Relaxed crystal structures

Cs2OsO5 (Pnma), relaxed in PBEsol:
{"group": "Pnma", "cell": {"a": 7.832, "b": 5.741, "c": 12.734}, "sites": [["Cs", "4c", 0.1532, 0.25, 0.4175], ["Cs", "4c", 0.4852, 0.25, 0.7246], ["Os", "4c", 0.1531, 0.25, 0.0606], ["O", "8d", 0.2839, 0.0245, 0.1113], ["O", "4c", 0.2519, 0.25, 0.9317], ["O", "4c", 0.0039, 0.25, 0.168], ["O", "4a", 0, 0, 0]]}

BaTe2O5 (P2/c), relaxed in r2SCAN:
{"group": "P2/c", "cell": {"a": 7.862, "b": 6.312, "c": 5.96, "beta": 105.96}, "sites": [["Ba", "2e", 0, 0.258, 0.25], ["Te", "4g", 0.3581, 0.7807, 0.4181], ["O", "4g", 0.1801, 0.6016, 0.436], ["O", "4g", 0.234, 0.9397, 0.158], ["O", "2f", 0.5, 0.6082, 0.25]]}

Ba2MoO5 (P21/c), relaxed in r2SCAN:
{"group": "P2_1/c", "cell": {"a": 10.508, "b": 7.951, "c": 7.908, "beta": 107.62}, "sites": [["Ba", "4e", 0.141, 0.1258, 0.4466], ["Ba", "4e", 0.5225, 0.6314, 0.2114], ["Mo", "4e", 0.1939, 0.5829, 0.4654], ["O", "4e", 0.1947, 0.4442, 0.6419], ["O", "4e", 0.1185, 0.4669, 0.2697], ["O", "4e", 0.3629, 0.6284, 0.4882], ["O", "4e", 0.1038, 0.7684, 0.4717], ["O", "4e", 0.3824, 0.3719, 0.0536]]}

Ra2MoO5 (Pna21), relaxed in r2SCAN:
{"group": "Pna2_1", "cell": {"a": 7.652, "b": 11.613, "c": 5.986}, "sites": [["Ra", "4a", 0.1906, 0.4163, 0.25], ["Ra", "4a", 0.48, 0.7122, 0.245], ["Mo", "4a", 0.1907, 0.0716, 0.2429], ["O", "4a", 0.3324, 0.1231, 0.0268], ["O", "4a", 0.3112, 0.1154, 0.501], ["O", "4a", 0.2765, 0.9172, 0.2816], ["O", "4a", 0.0361, 0.1929, 0.2794], ["O", "4a", 0.0188, 0.0048, 0.047]]}

Ra2MoO5 (Pna21), relaxed in HSE06:
{"group": "Pna2_1", "cell": {"a": 7.795, "b": 11.452, "c": 6.04}, "sites": [["Ra", "4a", 0.2058, 0.4154, 0.25], ["Ra", "4a", 0.4812, 0.7141, 0.2436], ["Mo", "4a", 0.1969, 0.0721, 0.2463], ["O", "4a", 0.338, 0.1211, 0.0368], ["O", "4a", 0.3054, 0.1149, 0.5086], ["O", "4a", 0.2709, 0.9155, 0.2945], ["O", "4a", 0.0466, 0.1946, 0.2832], ["O", "4a", 0.0278, 0.0056, 0.0591]]}

Ra2WO5 (Pna21), relaxed in r2SCAN:
{"group": "Pna2_1", "cell": {"a": 7.572, "b": 11.825, "c": 5.848}, "sites": [["Ra", "4a", 0.1748, 0.4167, 0.2523], ["Ra", "4a", 0.4814, 0.7145, 0.25], ["W", "4a", 0.1746, 0.0666, 0.249], ["O", "4a", 0.3184, 0.1176, 0.0217], ["O", "4a", 0.3118, 0.1147, 0.4931], ["O", "4a", 0.2751, 0.9159, 0.264], ["O", "4a", 0.0224, 0.1904, 0.2632], ["O", "4a", 0.005, 0.001, 0.0182]]}

BaTe2O5 (P212121), relaxed in r2SCAN:
{"group": "P2_12_12_1", "cell": {"a": 15.588, "b": 8.175, "c": 4.527}, "sites": [["Ba", "4a", 0.4615, 0.8308, 0.5385], ["Te", "4a", 0.31, 0.1337, 0.1792], ["Te", "4a", 0.3367, 0.5679, 0.0667], ["O", "4a", 0.3623, 0.3403, 0.9823], ["O", "4a", 0.4007, 0.0165, 0.0245], ["O", "4a", 0.4505, 0.6367, 0.0162], ["O", "4a", 0.2255, 0.1041, 0.8846], ["O", "4a", 0.1578, 0.4424, 0.9759]]}

BaTe2O5 (P21/c), relaxed in r2SCAN:
{"group": "P2_1/n", "cell": {"a": 4.293, "b": 13.325, "c": 10.019, "beta": 93.84}, "sites": [["Ba", "4e", 0.368, 0.4475, 0.6758], ["Te", "4e", 0.0385, 0.3798, 0.0017], ["Te", "4e", 0.012, 0.3027, 0.3975], ["O", "4e", 0.2739, 0.3857, 0.3103], ["O", "4e", 0.7702, 0.4718, 0.0769], ["O", "4e", 0.8537, 0.3991, 0.509], ["O", "4e", 0.7902, 0.2527, 0.0437], ["O", "4e", 0.3609, 0.1301, 0.3275]]}

RaTe2O5 (P212121), relaxed in r2SCAN:
{"group": "P2_12_12_1", "cell": {"a": 15.798, "b": 8.251, "c": 4.618}, "sites": [["Ra", "4a", 0.4617, 0.8335, 0.5333], ["Te", "4a", 0.3071, 0.137, 0.1573], ["Te", "4a", 0.333, 0.5695, 0.065], ["O", "4a", 0.3586, 0.3442, 0.9775], ["O", "4a", 0.4004, 0.0264, 0.0199], ["O", "4a", 0.4456, 0.6367, 0.0171], ["O", "4a", 0.2277, 0.1031, 0.8581], ["O", "4a", 0.163, 0.4429, 0.9659]]}
